Relaxed surfaces of Y8C5 (C2/m)

Miller indices refer to the conventional cell with roughly a = 12.2 Å, b = 7.2 Å, c = 8.6 Å, beta = 133.8°. A slab's termination, or an adsorbate's site, needn't be the most stable one. Unless it was free, the lattice is the bulk crystal's, which may come from another functional.

A (010) slab with C2Y8 beyond the crystal's formula (C32Y56), relaxed in r2SCAN:
88
Lattice="8.7847 0 0 0.405 17.2893 0 0 0 26.2189" pbc="T T F"
Y 6.761 9.011 7.721
Y 2.631 16.923 7.721
Y 6.646 0.396 7.776
Y 2.341 8.248 7.776
Y 6.47 3.909 7.949
Y 2.517 4.735 7.949
Y 6.401 12.513 7.942
Y 2.991 13.421 7.942
C 4.43 -0.002 8.072
C 0.101 4.322 8.134
C 4.558 8.646 8.072
C 6.924 10.694 9.33
C 2.468 15.24 9.33
C 4.494 4.322 9.384
C 4.696 12.967 9.442
C 6.743 2.025 9.463
C 2.245 6.62 9.463
Y 0.443 11.229 9.493
Y 8.949 14.705 9.493
Y 4.258 1.793 9.59
Y 0.284 2.584 9.575
Y 8.703 6.06 9.575
Y 4.73 6.851 9.59
Y 4.394 10.387 9.613
Y 4.998 15.547 9.613
C 0.304 12.967 11.115
Y 6.617 12.556 11.203
Y 2.776 13.378 11.203
Y 6.445 3.884 11.284
Y 2.543 4.761 11.284
C 4.388 0.007 11.433
Y 6.88 0.449 11.414
C 0.101 4.322 11.434
Y 2.107 8.196 11.414
C 4.6 8.637 11.433
Y 7.071 9.1 11.38
Y 2.322 16.834 11.38
C 6.713 10.962 13.044
Y 0.435 11.216 13.044
Y 8.957 14.717 13.044
C 2.679 14.972 13.044
C 0 0 13.109
Y 4.207 1.666 13.117
Y 4.781 6.979 13.117
C 0.202 8.645 13.109
Y 4.409 10.31 13.102
Y 4.983 15.624 13.102
C 6.51 2.318 13.175
Y 0.233 2.572 13.175
Y 8.754 6.073 13.175
C 2.477 6.327 13.175
Y 6.868 0.455 14.839
Y 2.119 8.19 14.839
C 4.59 8.652 14.786
Y 7.083 9.093 14.804
C 0.304 12.967 14.785
Y 2.309 16.841 14.804
C 4.802 17.282 14.786
Y 6.647 12.528 14.935
Y 2.745 13.405 14.935
Y 6.414 3.912 15.016
Y 2.573 4.733 15.016
C 0.101 4.322 15.104
Y 4.191 1.742 16.606
Y 4.796 6.902 16.606
Y 4.46 10.438 16.629
Y 0.486 11.229 16.644
Y 8.906 14.705 16.644
Y 4.932 15.496 16.629
Y 0.241 2.584 16.726
Y 8.747 6.061 16.726
C 4.494 4.322 16.777
C 6.945 10.67 16.756
C 4.696 12.967 16.835
C 2.447 15.264 16.756
C 6.722 2.049 16.889
C 2.266 6.596 16.889
C 4.355 0.002 18.147
C 4.632 8.643 18.147
C 0.304 12.967 18.085
Y 6.198 3.869 18.277
Y 2.789 4.776 18.277
Y 6.673 12.554 18.27
Y 2.72 13.38 18.27
Y 6.849 9.041 18.443
Y 2.543 16.893 18.443
Y 6.558 0.366 18.498
Y 2.429 8.278 18.498

A (010) slab with C4Y22 beyond the crystal's formula (C24Y54), relaxed in r2SCAN:
78
Lattice="8.7847 0 0 0.405 17.2893 0 0 0 26.2189" pbc="T T F"
Y 6.911 0.376 7.915
Y 2.864 4.566 7.916
Y 2.278 16.964 7.917
Y 6.228 3.897 7.984
Y 7.366 9.036 7.959
Y 6.441 12.513 7.951
Y 3.01 13.465 7.955
C 6.694 2.078 9.395
C 6.985 10.695 9.392
C 2.5 15.25 9.393
Y 0.289 2.611 9.535
C 4.447 4.394 9.515
C 4.709 12.909 9.466
Y 8.924 14.692 9.546
Y 8.697 5.973 9.633
Y 4.488 10.408 9.553
Y 0.553 11.284 9.637
Y 4.244 1.798 9.673
Y 4.91 6.811 9.708
Y 4.977 15.47 9.669
Y 6.627 12.532 11.247
C 9.087 12.982 11.249
Y 2.789 13.379 11.248
Y 6.419 3.906 11.281
C 0.11 4.306 11.263
Y 2.562 4.675 11.334
C 4.56 8.621 11.305
Y 6.928 0.426 11.395
Y 7.149 9.035 11.388
Y 2.275 16.873 11.393
C 4.799 17.282 11.354
Y 2.058 8.236 11.458
C 0 0 13.109
Y 4.225 1.666 13.111
C 6.53 2.299 13.114
Y 0.225 2.548 13.124
Y 8.74 6.088 13.098
C 2.462 6.362 13.113
Y 4.767 6.972 13.15
C 0.202 8.645 13.109
Y 4.423 10.317 13.069
C 6.727 10.928 13.106
Y 0.449 11.201 13.121
Y 8.964 14.741 13.095
C 2.66 14.991 13.105
Y 4.965 15.623 13.108
Y 6.915 0.416 14.826
Y 2.04 8.254 14.831
Y 7.131 9.053 14.761
Y 2.262 16.863 14.824
C 4.39 0.007 14.865
C 4.63 8.669 14.914
Y 6.628 12.614 14.885
Y 2.77 13.383 14.937
Y 6.401 3.91 14.971
C 0.102 4.307 14.97
Y 2.563 4.757 14.972
C 9.079 12.983 14.956
Y 4.213 1.82 16.55
Y 4.279 10.479 16.511
Y 4.946 15.491 16.546
Y 8.637 6.005 16.582
Y 0.493 11.316 16.585
Y 0.266 2.598 16.673
Y 4.702 6.881 16.666
C 4.742 12.895 16.704
Y 8.901 14.678 16.684
C 6.69 2.039 16.826
C 4.48 4.38 16.753
C 2.205 6.595 16.827
C 2.496 15.212 16.824
Y 2.962 13.393 18.235
Y 6.911 0.325 18.302
Y 6.179 3.824 18.264
Y 2.748 4.776 18.268
Y 1.823 8.253 18.26
Y 6.325 12.723 18.303
Y 2.278 16.914 18.304
